Relaxed structures from a DFT study of Se on N's site at the intrinsic stacking fault on (111) in AlN (F-43m)

They can include metastable forms, forms that only their symmetry keeps from distorting, and reference structures, such as a clean host or a free molecule. Many lattices were held, and may come from another functional. Learned potentials proposed many of the starting structures, and made any amorphous part.

A periodic cell with the fault and a point defect at one site (132 Al, 131 N and 1 Se atoms, charge +1), relaxed in r2SCAN:
264
Lattice="9.2651 -5.3492 0 0 10.6984 0 0 0 27.6933" pbc="T T T"
Al 4.633 -2.675 0.021
Al 7.721 -2.675 0.021
Al 0.001 0 0.019
Al 3.089 0 0.019
Al 6.178 0 0.021
Al 1.545 2.674 0.019
Al 4.634 2.674 0.021
Al 7.722 2.674 0.021
Al 0.001 5.348 0.021
Al 3.09 5.348 0.021
Al 6.178 5.349 0.021
Al 1.545 8.022 0.021
N 4.633 -2.675 1.912
N 7.721 -2.675 1.912
N 0.002 0 1.909
N 3.09 0 1.909
N 6.178 0 1.912
N 1.546 2.673 1.909
N 4.635 2.675 1.912
N 7.723 2.674 1.912
N 0.001 5.348 1.912
N 3.09 5.348 1.912
N 6.179 5.349 1.912
N 1.546 8.022 1.912
Al 6.177 -3.566 2.534
Al 1.546 -0.892 2.53
Al 4.633 -0.892 2.531
Al 7.722 -0.891 2.534
Al 0.001 1.783 2.53
Al 3.09 1.783 2.53
Al 6.18 1.783 2.534
Al 1.546 4.456 2.531
Al 4.635 4.458 2.534
Al 7.724 4.458 2.531
Al 0.002 7.131 2.534
Al 3.09 7.13 2.534
N 6.177 -3.565 4.428
N 1.546 -0.893 4.423
N 4.632 -0.891 4.424
N 7.721 -0.891 4.428
N 0.001 1.783 4.423
N 3.091 1.783 4.423
N 6.181 1.784 4.429
N 1.546 4.454 4.424
N 4.637 4.458 4.429
N 7.725 4.458 4.424
N 0.002 7.129 4.429
N 3.09 7.129 4.429
Al 7.722 -4.457 5.042
Al 3.09 -1.785 5.042
Al 6.174 -1.781 5.044
Al 1.546 0.891 5.038
Al 4.635 0.892 5.042
Al 0.001 3.566 5.042
Al 3.092 3.566 5.042
Al 6.183 3.568 5.044
Al 1.546 6.235 5.044
Al 0.002 8.914 5.042
Al 7.723 0.891 5.051
Al 4.635 6.24 5.051
N 7.721 -4.455 6.938
N 6.168 -1.778 6.939
N 9.263 -1.784 6.938
N 1.546 0.891 6.933
N 4.635 0.894 6.938
N 3.094 3.565 6.938
N 6.189 3.572 6.939
N 1.546 6.228 6.939
N 0.004 8.912 6.938
N 3.088 8.912 6.938
N 7.723 0.891 6.95
N 4.634 6.24 6.95
Al 7.711 -2.668 7.542
Al 3.092 -0.001 7.543
Al 1.546 2.676 7.543
Al 4.646 2.681 7.543
Al 1.546 8.009 7.542
Al 0 10.697 7.542
Al 4.63 -2.673 7.563
Al 6.175 0.002 7.563
Al 7.727 2.676 7.563
Al 0.001 5.344 7.563
Al 3.091 5.344 7.563
Al 6.182 5.352 7.563
N 7.696 -2.66 9.434
N 0.002 0 9.442
N 3.088 0 9.443
N 1.545 2.673 9.442
N 4.659 2.689 9.434
N 1.545 7.994 9.434
N 6.17 0.006 9.466
N 7.732 2.678 9.466
N 0 5.338 9.466
N 3.091 5.339 9.466
N 6.186 5.355 9.466
N 4.624 8.027 9.466
Al 9.232 -3.547 10.007
Al 3.123 1.802 10.007
Al 1.545 9.767 10.007
Al 6.17 -3.559 10.078
Al 4.628 -0.889 10.083
Al 7.711 -0.889 10.078
Al 6.186 1.79 10.078
Al 1.545 4.451 10.083
Al 4.644 4.461 10.078
Al 7.728 4.461 10.083
Al 0.004 7.121 10.078
Al 3.087 7.121 10.078
N 9.228 -3.545 11.9
N 3.126 1.804 11.9
N 1.544 9.763 11.9
N 6.171 -3.556 11.98
N 4.621 -0.885 11.994
N 7.709 -0.891 11.98
N 6.184 1.793 11.981
N 1.545 4.443 11.994
N 4.645 4.458 11.981
N 7.734 4.464 11.994
N 0.006 7.121 11.981
N 3.083 7.121 11.98
Al 1.544 0.891 12.206
Al 7.712 -4.448 12.597
Al 6.168 -1.778 12.611
Al 9.252 -1.781 12.597
Al 4.642 0.902 12.597
Al 7.721 0.891 12.595
Al 3.103 3.569 12.598
Al 6.187 3.571 12.611
Al 1.545 6.229 12.611
Al 4.633 6.24 12.594
Al 0.005 8.902 12.597
Al 3.084 8.902 12.597
N 6.163 -1.775 14.507
N 9.221 -1.731 14.501
Se 1.545 0.892 14.482
N 4.7 0.904 14.502
N 7.721 0.892 14.483
N 9.242 3.501 14.502
N 3.133 3.618 14.502
N 6.191 3.574 14.507
N 1.544 6.225 14.507
N 4.633 6.241 14.483
N 7.653 6.253 14.501
N 3.111 8.851 14.501
Al 4.624 -0.887 15.133
Al 7.68 -0.849 15.125
Al 9.249 1.727 15.125
Al 6.234 1.797 15.125
Al 1.544 4.447 15.133
Al 4.673 4.5 15.125
Al 7.73 4.463 15.133
Al 3.105 7.076 15.125
Al 6.12 7.146 15.125
Al 8.964 -3.392 15.263
Al 3.39 1.957 15.264
Al 1.544 9.459 15.263
N 6.171 -3.564 17.012
N 4.626 -0.888 17.021
N 7.716 -0.887 17.012
N 6.183 1.786 17.012
N 9.264 1.777 17.012
N 1.544 4.45 17.021
N 4.638 4.462 17.012
N 7.728 4.462 17.02
N 3.09 7.126 17.012
N 9.228 -3.544 17.08
N 3.126 1.805 17.08
N 1.544 9.764 17.08
Al 6.175 -1.782 17.645
Al 1.544 0.892 17.643
Al 6.179 3.568 17.645
Al 1.544 6.239 17.645
Al 9.26 -1.756 17.683
Al 4.659 0.883 17.683
Al 7.721 0.892 17.652
Al 9.245 3.548 17.683
Al 3.094 3.593 17.683
Al 4.633 6.241 17.652
Al 7.695 6.232 17.683
Al 3.109 8.898 17.683
N 6.18 -1.785 19.532
N 1.545 0.892 19.53
N 7.721 0.892 19.535
N 6.174 3.564 19.532
N 1.545 6.244 19.532
N 4.633 6.241 19.535
N 3.096 -1.787 19.554
N 4.641 0.887 19.554
N 0 3.575 19.554
N 3.089 3.575 19.554
N 9.258 3.562 19.554
N 7.714 6.237 19.554
Al 4.64 -2.677 20.181
Al 7.72 -2.674 20.179
Al 0 0 20.179
Al 3.089 0 20.179
Al 6.183 -0.005 20.181
Al 1.545 2.675 20.179
Al 4.633 2.675 20.18
Al 7.714 2.672 20.181
Al 6.171 5.344 20.181
Al 0.002 5.357 20.181
Al 3.087 5.357 20.181
Al 1.544 8.023 20.179
N 4.637 -2.676 22.061
N 7.722 -2.675 22.06
N 0.002 0 22.06
N 3.089 0 22.06
N 6.18 -0.003 22.061
N 1.545 2.673 22.06
N 4.634 2.674 22.06
N 7.719 2.673 22.061
N 6.175 5.347 22.061
N 0.002 5.352 22.061
N 3.089 5.352 22.061
N 1.545 8.023 22.06
Al 6.179 -3.568 22.693
Al 1.545 -0.892 22.692
Al 4.634 -0.892 22.691
Al 7.724 -0.892 22.693
Al 0.001 1.783 22.692
Al 3.089 1.783 22.692
Al 6.176 1.781 22.693
Al 1.545 4.458 22.691
Al 4.632 4.457 22.693
Al 7.721 4.457 22.691
Al 0 7.134 22.693
Al 3.09 7.134 22.693
N 6.178 -3.567 24.576
N 1.545 -0.892 24.575
N 4.633 -0.892 24.575
N 7.722 -0.892 24.576
N 0.001 1.782 24.575
N 3.089 1.782 24.575
N 6.178 1.782 24.576
N 1.545 4.457 24.575
N 4.633 4.457 24.576
N 7.722 4.457 24.575
N 0.001 7.132 24.576
N 3.09 7.132 24.576
Al 7.722 -4.458 25.203
Al 3.089 -1.784 25.203
Al 6.178 -1.784 25.203
Al 1.545 0.891 25.202
Al 4.633 0.891 25.203
Al 7.722 0.891 25.204
Al 0.001 3.565 25.203
Al 3.089 3.565 25.203
Al 6.178 3.565 25.203
Al 1.545 6.24 25.203
Al 4.633 6.24 25.204
Al 0.001 8.915 25.203
N 7.722 -4.458 27.089
N 3.089 -1.784 27.089
N 6.177 -1.783 27.09
N 1.545 0.891 27.088
N 4.634 0.891 27.089
N 7.722 0.891 27.09
N 0.001 3.565 27.089
N 3.09 3.565 27.089
N 6.178 3.566 27.09
N 1.545 6.239 27.09
N 4.634 6.24 27.09
N 0.001 8.914 27.089

A periodic cell with the fault and a point defect at one site (132 Al, 131 N and 1 Se atoms, charge +1), relaxed in r2SCAN:
264
Lattice="9.2651 -5.3492 0 0 10.6984 0 0 0 27.6933" pbc="T T T"
Al 4.633 -2.675 0.029
Al 7.721 -2.677 0.029
Al 3.088 0 0.032
Al 6.178 -0.002 0.029
Al 1.545 2.673 0.032
Al 4.632 2.673 0.032
Al 7.72 2.673 0.029
Al 0.001 5.348 0.029
Al 3.088 5.349 0.029
Al 6.176 5.348 0.029
Al 9.264 5.347 0.029
Al 1.544 8.023 0.029
N 4.633 -2.675 1.918
N 7.722 -2.676 1.918
N 3.089 0 1.921
N 6.178 -0.001 1.918
N 1.545 2.673 1.92
N 4.632 2.673 1.92
N 7.721 2.673 1.918
N 0.001 5.348 1.918
N 3.089 5.349 1.918
N 6.177 5.348 1.918
N 1.544 8.023 1.918
N 0 10.697 1.918
Al 6.177 -3.567 2.543
Al 1.544 -0.892 2.544
Al 4.633 -0.892 2.544
Al 7.722 -0.893 2.543
Al 0.001 1.782 2.544
Al 3.089 1.782 2.546
Al 6.177 1.782 2.544
Al 1.545 4.457 2.544
Al 4.633 4.457 2.544
Al 7.721 4.456 2.543
Al 0.001 7.131 2.543
Al 3.089 7.132 2.543
N 6.177 -3.567 4.434
N 1.545 -0.892 4.435
N 4.633 -0.892 4.435
N 7.722 -0.893 4.435
N 0.001 1.782 4.435
N 3.089 1.783 4.438
N 6.177 1.782 4.435
N 1.545 4.457 4.435
N 4.633 4.457 4.435
N 7.721 4.457 4.435
N 0.001 7.132 4.434
N 3.089 7.133 4.435
Al 7.722 -4.458 5.055
Al 3.089 -1.782 5.057
Al 6.178 -1.784 5.055
Al 1.545 0.891 5.058
Al 4.633 0.891 5.057
Al 7.722 0.891 5.055
Al 0.002 3.565 5.057
Al 3.089 3.566 5.057
Al 6.176 3.565 5.057
Al 1.545 6.24 5.055
Al 4.633 6.24 5.055
Al 0.001 8.915 5.055
N 7.723 -4.457 6.948
N 6.177 -1.783 6.948
N 7.722 0.892 6.948
N 1.545 6.24 6.948
N 4.634 6.239 6.948
N 0.003 8.916 6.948
N 3.09 -1.782 6.952
N 1.546 0.892 6.953
N 4.634 0.892 6.952
N 0.003 3.565 6.952
N 3.09 3.566 6.952
N 6.177 3.565 6.952
Al 7.721 -2.673 7.565
Al 0.001 0 7.566
Al 3.09 0.002 7.57
Al 6.179 0 7.566
Al 1.547 2.674 7.57
Al 4.633 2.674 7.57
Al 7.724 2.676 7.565
Al 3.09 5.35 7.566
Al -0.001 5.35 7.565
Al 6.18 5.35 7.565
Al 1.546 8.022 7.565
Al 4.634 8.022 7.565
N 7.718 -2.671 9.46
N 0.002 0 9.463
N 3.09 0.002 9.473
N 6.178 0 9.463
N 9.261 0.002 9.46
N 1.548 2.673 9.473
N 4.632 2.674 9.472
N 7.727 2.679 9.46
N 3.09 5.349 9.463
N 6.184 5.351 9.46
N 1.547 8.018 9.46
N 4.633 8.018 9.46
Al 6.178 -3.566 10.081
Al 9.257 -3.563 10.07
Al 4.636 -0.902 10.07
Al 7.721 -0.891 10.083
Al 3.09 1.783 10.091
Al 6.188 1.787 10.07
Al 1.538 4.464 10.07
Al 4.642 4.464 10.07
Al 7.724 4.459 10.084
Al 0.002 7.132 10.081
Al 3.09 7.131 10.083
Al 1.544 9.797 10.07
N 6.178 -3.566 11.981
N 9.247 -3.56 11.964
N 4.638 -0.911 11.964
N 7.723 -0.892 11.986
N 3.09 1.783 12.033
N 6.197 1.789 11.964
N 1.531 4.471 11.964
N 4.649 4.471 11.964
N 7.722 4.457 11.986
N 0.001 7.132 11.981
N 3.09 7.133 11.986
N 1.541 9.787 11.964
Al 1.495 0.862 12.543
Al 4.685 0.862 12.543
Al 3.09 3.624 12.543
Al 3.09 -1.783 12.602
Al 6.184 -1.789 12.602
Al 7.73 0.889 12.602
Al 0.001 3.566 12.602
Al 6.178 3.566 12.602
Al 9.26 3.56 12.602
Al 1.543 6.249 12.602
Al 4.636 6.249 12.602
Al 7.714 6.238 12.602
N 1.498 0.864 14.419
N 4.681 0.864 14.419
N 3.089 3.62 14.419
N 3.089 -1.769 14.503
N 6.187 -1.787 14.493
N 7.729 0.885 14.493
N 0.013 3.559 14.503
N 6.165 3.559 14.503
N 9.257 3.562 14.493
N 7.714 6.234 14.493
N 1.547 6.25 14.493
N 4.632 6.25 14.493
Al 3.089 1.783 14.638
Al 6.178 -3.566 15.102
Al 9.255 -3.577 15.105
Al 4.647 -0.896 15.105
Al 7.729 -0.896 15.108
Al 6.188 1.772 15.105
Al 1.549 4.471 15.105
Al 4.629 4.472 15.104
Al 7.714 4.453 15.108
Al 0.001 7.132 15.102
Al 3.089 7.141 15.108
Al 1.531 9.803 15.105
N 6.177 -3.567 16.992
N 9.198 -3.58 17.007
N 4.678 -0.944 17.007
N 7.736 -0.901 17.002
Se 3.088 1.783 16.952
N 6.244 1.769 17.007
N 7.707 4.449 17.002
N 1.522 4.522 17.007
N 4.655 4.522 17.006
N 0 7.132 16.992
N 3.089 7.148 17.002
N 1.499 9.754 17.007
Al 3.089 -1.775 17.627
Al 6.221 -1.822 17.628
Al 7.776 0.872 17.628
Al 9.221 3.527 17.628
Al 0.008 3.561 17.627
Al 6.169 3.561 17.627
Al 7.666 6.221 17.628
Al 1.533 6.297 17.628
Al 4.644 6.297 17.628
Al 1.255 0.723 17.766
Al 4.922 0.724 17.766
Al 3.089 3.9 17.766
N 3.088 -1.772 19.519
N 6.192 -1.787 19.524
N 7.731 0.879 19.524
N 0.01 3.559 19.519
N 6.166 3.559 19.518
N 9.25 3.562 19.524
N 7.71 6.228 19.524
N 1.549 6.254 19.524
N 4.628 6.254 19.524
N 1.506 0.868 19.594
N 4.671 0.868 19.593
N 3.088 3.609 19.594
Al 4.636 -2.662 20.162
Al 7.731 -2.685 20.162
Al 3.088 -0.009 20.184
Al 6.218 -0.025 20.215
Al 1.538 2.677 20.184
Al 4.639 2.677 20.184
Al 7.71 2.664 20.162
Al 0.013 5.344 20.162
Al 6.163 5.344 20.162
Al 9.223 5.324 20.215
Al 3.088 5.396 20.215
Al 1.541 8.036 20.162
N 4.633 -2.669 22.048
N 7.726 -2.68 22.048
N 7.715 2.669 22.048
N 0.006 5.345 22.048
N 6.17 5.345 22.048
N 1.543 8.029 22.048
N 3.088 -0.001 22.064
N 6.19 -0.01 22.08
N 1.544 2.673 22.064
N 4.632 2.673 22.064
N 9.25 5.339 22.08
N 3.088 5.364 22.08
Al 9.264 -3.57 22.698
Al 4.635 -0.892 22.698
Al 7.734 -0.901 22.698
Al 3.088 1.782 22.699
Al 6.177 1.779 22.698
Al 7.706 4.448 22.698
Al 1.545 4.458 22.698
Al 4.63 4.458 22.698
Al 0 7.131 22.683
Al 3.088 7.147 22.698
Al 6.176 7.131 22.683
Al 1.542 9.806 22.698
N 4.633 -0.893 24.579
N 7.726 -0.897 24.578
N -0.001 1.781 24.579
N 3.088 1.781 24.58
N 6.176 1.781 24.579
N 1.544 4.457 24.579
N 4.632 4.457 24.579
N 7.715 4.453 24.578
N -0.001 7.131 24.568
N 3.088 7.138 24.579
N 6.176 7.131 24.568
N 1.543 9.805 24.579
Al 3.088 -1.781 25.213
Al 6.179 -1.786 25.206
Al 1.544 0.89 25.211
Al 4.632 0.89 25.211
Al 7.723 0.889 25.206
Al 0.003 3.563 25.212
Al 3.088 3.565 25.211
Al 6.173 3.563 25.212
Al 9.263 3.564 25.206
Al 1.544 6.242 25.206
Al 4.632 6.242 25.206
Al 7.719 6.238 25.206
N 3.088 -1.783 27.097
N 6.178 -1.785 27.092
N 1.544 0.89 27.096
N 4.633 0.89 27.096
N 7.722 0.89 27.092
N 0.001 3.564 27.097
N 3.088 3.565 27.096
N 6.175 3.564 27.097
N 9.264 3.564 27.092
N 1.544 6.241 27.092
N 4.633 6.241 27.092
N 7.72 6.239 27.092

A periodic cell with the fault and a point defect at one site (132 Al, 131 N and 1 Se atoms, charge +1), relaxed in r2SCAN:
264
Lattice="9.2651 -5.3492 0 0 10.6984 0 0 0 27.6933" pbc="T T T"
Al 7.72 -2.674 0.013
Al 0.002 0 0.01
Al 3.089 -0.001 0.01
Al 6.176 0 0.01
Al 1.545 2.674 0.01
Al 4.634 2.674 0.009
Al 7.723 2.675 0.013
Al 0 5.349 0.013
Al 3.089 5.347 0.01
Al 6.178 5.35 0.013
Al 1.545 8.022 0.013
Al 4.633 8.022 0.013
N 7.72 -2.674 1.907
N 0.003 0.001 1.902
N 3.089 -0.002 1.902
N 6.174 0.001 1.902
N 9.263 0 1.907
N 1.544 2.674 1.902
N 4.634 2.674 1.902
N 7.723 2.675 1.906
N 3.089 5.346 1.902
N 6.179 5.349 1.906
N 1.545 8.021 1.907
N 4.633 8.021 1.906
Al 6.177 -3.567 2.528
Al 4.633 -0.893 2.52
Al 7.717 -0.89 2.522
Al 0 1.783 2.52
Al 3.089 1.782 2.516
Al 6.178 1.783 2.519
Al 1.543 4.457 2.52
Al 4.634 4.457 2.519
Al 7.726 4.46 2.521
Al 0 7.132 2.528
Al 3.089 7.126 2.521
Al 1.545 9.805 2.52
N 6.177 -3.567 4.427
N 4.63 -0.895 4.416
N 7.711 -0.887 4.417
N -0.001 1.785 4.416
N 3.088 1.782 4.412
N 6.178 1.785 4.416
N 1.541 4.456 4.416
N 4.636 4.456 4.416
N 7.731 4.462 4.417
N 0 7.131 4.427
N 3.088 7.12 4.417
N 1.547 9.803 4.416
Al 7.724 -4.456 5.041
Al 6.172 -1.783 5.042
Al 9.253 -1.777 5.02
Al 1.543 0.89 5.022
Al 4.634 0.89 5.022
Al 7.718 0.894 5.041
Al 3.088 3.567 5.022
Al 6.188 3.572 5.02
Al 1.543 6.236 5.041
Al 4.634 6.236 5.041
Al 0.004 8.916 5.042
Al 3.088 8.901 5.02
N 7.727 -4.452 6.944
N 6.168 -1.782 6.944
N 9.24 -1.769 6.914
N 1.546 0.892 6.925
N 4.631 0.892 6.925
N 7.714 0.897 6.944
N 3.088 3.563 6.925
N 6.202 3.58 6.913
N 1.542 6.231 6.943
N 4.635 6.231 6.943
N 0.009 8.917 6.944
N 3.088 8.885 6.914
Al 3.088 -0.041 7.491
Al 1.509 2.694 7.491
Al 4.667 2.694 7.491
Al 7.713 -2.669 7.557
Al 0.003 0.001 7.56
Al 6.173 0.001 7.559
Al 9.256 0.003 7.557
Al 7.728 2.68 7.557
Al 3.088 5.345 7.559
Al 6.186 5.352 7.557
Al 1.546 8.013 7.557
Al 4.631 8.013 7.557
N 3.088 -0.046 9.39
N 1.505 2.697 9.39
N 4.672 2.697 9.389
N 7.716 -2.669 9.46
N 0.004 0.002 9.467
N 6.172 0.002 9.466
N 9.257 0 9.46
N 7.725 2.68 9.46
N 3.088 5.343 9.466
N 6.185 5.349 9.46
N 1.547 8.016 9.46
N 4.629 8.015 9.46
Al 3.088 1.782 9.684
Al 6.177 -3.567 10.075
Al 9.252 -3.567 10.077
Al 4.638 -0.903 10.077
Al 7.718 -0.891 10.089
Al 6.189 1.783 10.077
Al 1.537 4.468 10.077
Al 4.639 4.468 10.077
Al 7.723 4.458 10.089
Al 0 7.132 10.075
Al 3.088 7.128 10.089
Al 1.538 9.795 10.077
N 6.177 -3.566 11.972
N 9.194 -3.569 11.99
N 4.67 -0.952 11.99
N 7.728 -0.896 11.994
Se 3.088 1.783 11.959
N 6.247 1.78 11.99
N 1.511 4.52 11.99
N 4.666 4.52 11.99
N 7.714 4.453 11.995
N 0 7.132 11.972
N 3.088 7.14 11.995
N 1.507 9.746 11.99
Al 3.089 -1.783 12.637
Al 6.214 -1.827 12.624
Al 7.777 0.881 12.624
Al 9.228 3.522 12.624
Al 0.001 3.565 12.637
Al 6.176 3.565 12.637
Al 7.665 6.23 12.624
Al 1.525 6.294 12.624
Al 4.652 6.294 12.624
Al 1.243 0.717 12.746
Al 4.934 0.717 12.745
Al 3.089 3.915 12.746
N 3.088 -1.778 14.52
N 6.181 -1.787 14.509
N 7.727 0.89 14.509
N 0.004 3.564 14.52
N 6.173 3.564 14.52
N 9.26 3.562 14.509
N 1.543 6.248 14.509
N 4.634 6.248 14.509
N 7.715 6.239 14.509
N 1.506 0.87 14.566
N 4.67 0.87 14.566
N 3.088 3.61 14.567
Al 6.177 -3.566 15.149
Al 7.721 -0.891 15.145
Al 3.088 1.783 15.128
Al 7.72 4.458 15.145
Al 0 7.133 15.149
Al 3.088 7.133 15.145
Al 9.24 -3.557 15.176
Al 4.637 -0.917 15.176
Al 6.201 1.793 15.176
Al 1.524 4.475 15.177
Al 4.653 4.475 15.176
Al 1.54 9.781 15.176
N 6.177 -3.565 17.023
N 9.258 -3.56 17.04
N 4.633 -0.899 17.04
N 7.719 -0.889 17.022
N 3.089 1.784 17.008
N 6.185 1.789 17.04
N 1.536 4.463 17.041
N 4.641 4.463 17.04
N 7.723 4.46 17.023
N 0 7.133 17.023
N 3.089 7.131 17.022
N 1.545 9.799 17.04
Al 1.545 0.893 17.648
Al 4.633 0.893 17.648
Al 3.089 3.567 17.648
Al 6.18 -1.785 17.659
Al 9.259 -1.779 17.665
Al 7.725 0.891 17.659
Al 6.183 3.57 17.665
Al 9.262 3.565 17.659
Al 1.544 6.246 17.659
Al 4.633 6.246 17.659
Al 7.718 6.24 17.659
Al 3.089 8.909 17.664
N 7.719 -4.457 19.541
N 6.179 -1.783 19.541
N 9.263 -1.781 19.544
N 1.545 0.893 19.533
N 4.632 0.893 19.533
N 7.723 0.892 19.541
N 3.089 3.566 19.533
N 6.179 3.568 19.544
N 9.264 3.566 19.541
N 1.544 6.244 19.541
N 4.633 6.244 19.541
N 3.089 8.914 19.544
Al 4.634 -2.673 20.175
Al 7.721 -2.675 20.176
Al 0.001 0.001 20.17
Al 3.089 0.001 20.169
Al 6.176 0.001 20.17
Al 1.545 2.675 20.169
Al 4.633 2.675 20.169
Al 7.722 2.675 20.176
Al 3.089 5.349 20.17
Al 0.001 5.351 20.175
Al 6.177 5.351 20.175
Al 1.544 8.025 20.175
N 4.633 -2.674 22.059
N 7.721 -2.674 22.059
N 0.001 0.001 22.055
N 3.089 0.001 22.054
N 6.176 0.001 22.055
N 1.545 2.675 22.054
N 4.633 2.675 22.054
N 7.722 2.675 22.059
N 3.089 5.349 22.055
N 0 5.35 22.059
N 6.177 5.35 22.059
N 1.544 8.024 22.059
Al 6.177 -3.566 22.687
Al 1.545 -0.891 22.684
Al 4.632 -0.89 22.684
Al 7.721 -0.891 22.685
Al 0.001 1.784 22.684
Al 3.089 1.784 22.682
Al 6.177 1.784 22.684
Al 1.545 4.458 22.684
Al 4.633 4.458 22.684
Al 7.722 4.459 22.685
Al 0.001 7.133 22.687
Al 3.089 7.132 22.685
N 6.177 -3.566 24.573
N 1.545 -0.891 24.571
N 4.633 -0.891 24.571
N 7.721 -0.891 24.572
N 0.001 1.784 24.571
N 3.089 1.783 24.569
N 6.177 1.784 24.571
N 1.545 4.457 24.571
N 4.633 4.457 24.571
N 7.722 4.458 24.572
N 0.001 7.132 24.573
N 3.089 7.131 24.572
Al 7.722 -4.457 25.196
Al 3.089 -1.784 25.195
Al 6.177 -1.783 25.196
Al 1.545 0.892 25.194
Al 4.633 0.892 25.194
Al 7.721 0.892 25.196
Al 0 3.567 25.195
Al 3.089 3.566 25.194
Al 6.178 3.567 25.195
Al 1.545 6.24 25.196
Al 4.633 6.24 25.196
Al 0.001 8.916 25.196
N 7.722 -4.457 27.085
N 6.176 -1.783 27.085
N 1.546 0.891 27.083
N 4.633 0.891 27.083
N 7.721 0.892 27.085
N 0 3.566 27.085
N 3.089 3.565 27.083
N 6.178 3.566 27.085
N 1.544 6.239 27.085
N 4.633 6.239 27.085
N 0.002 8.915 27.085
N 3.089 8.914 27.085
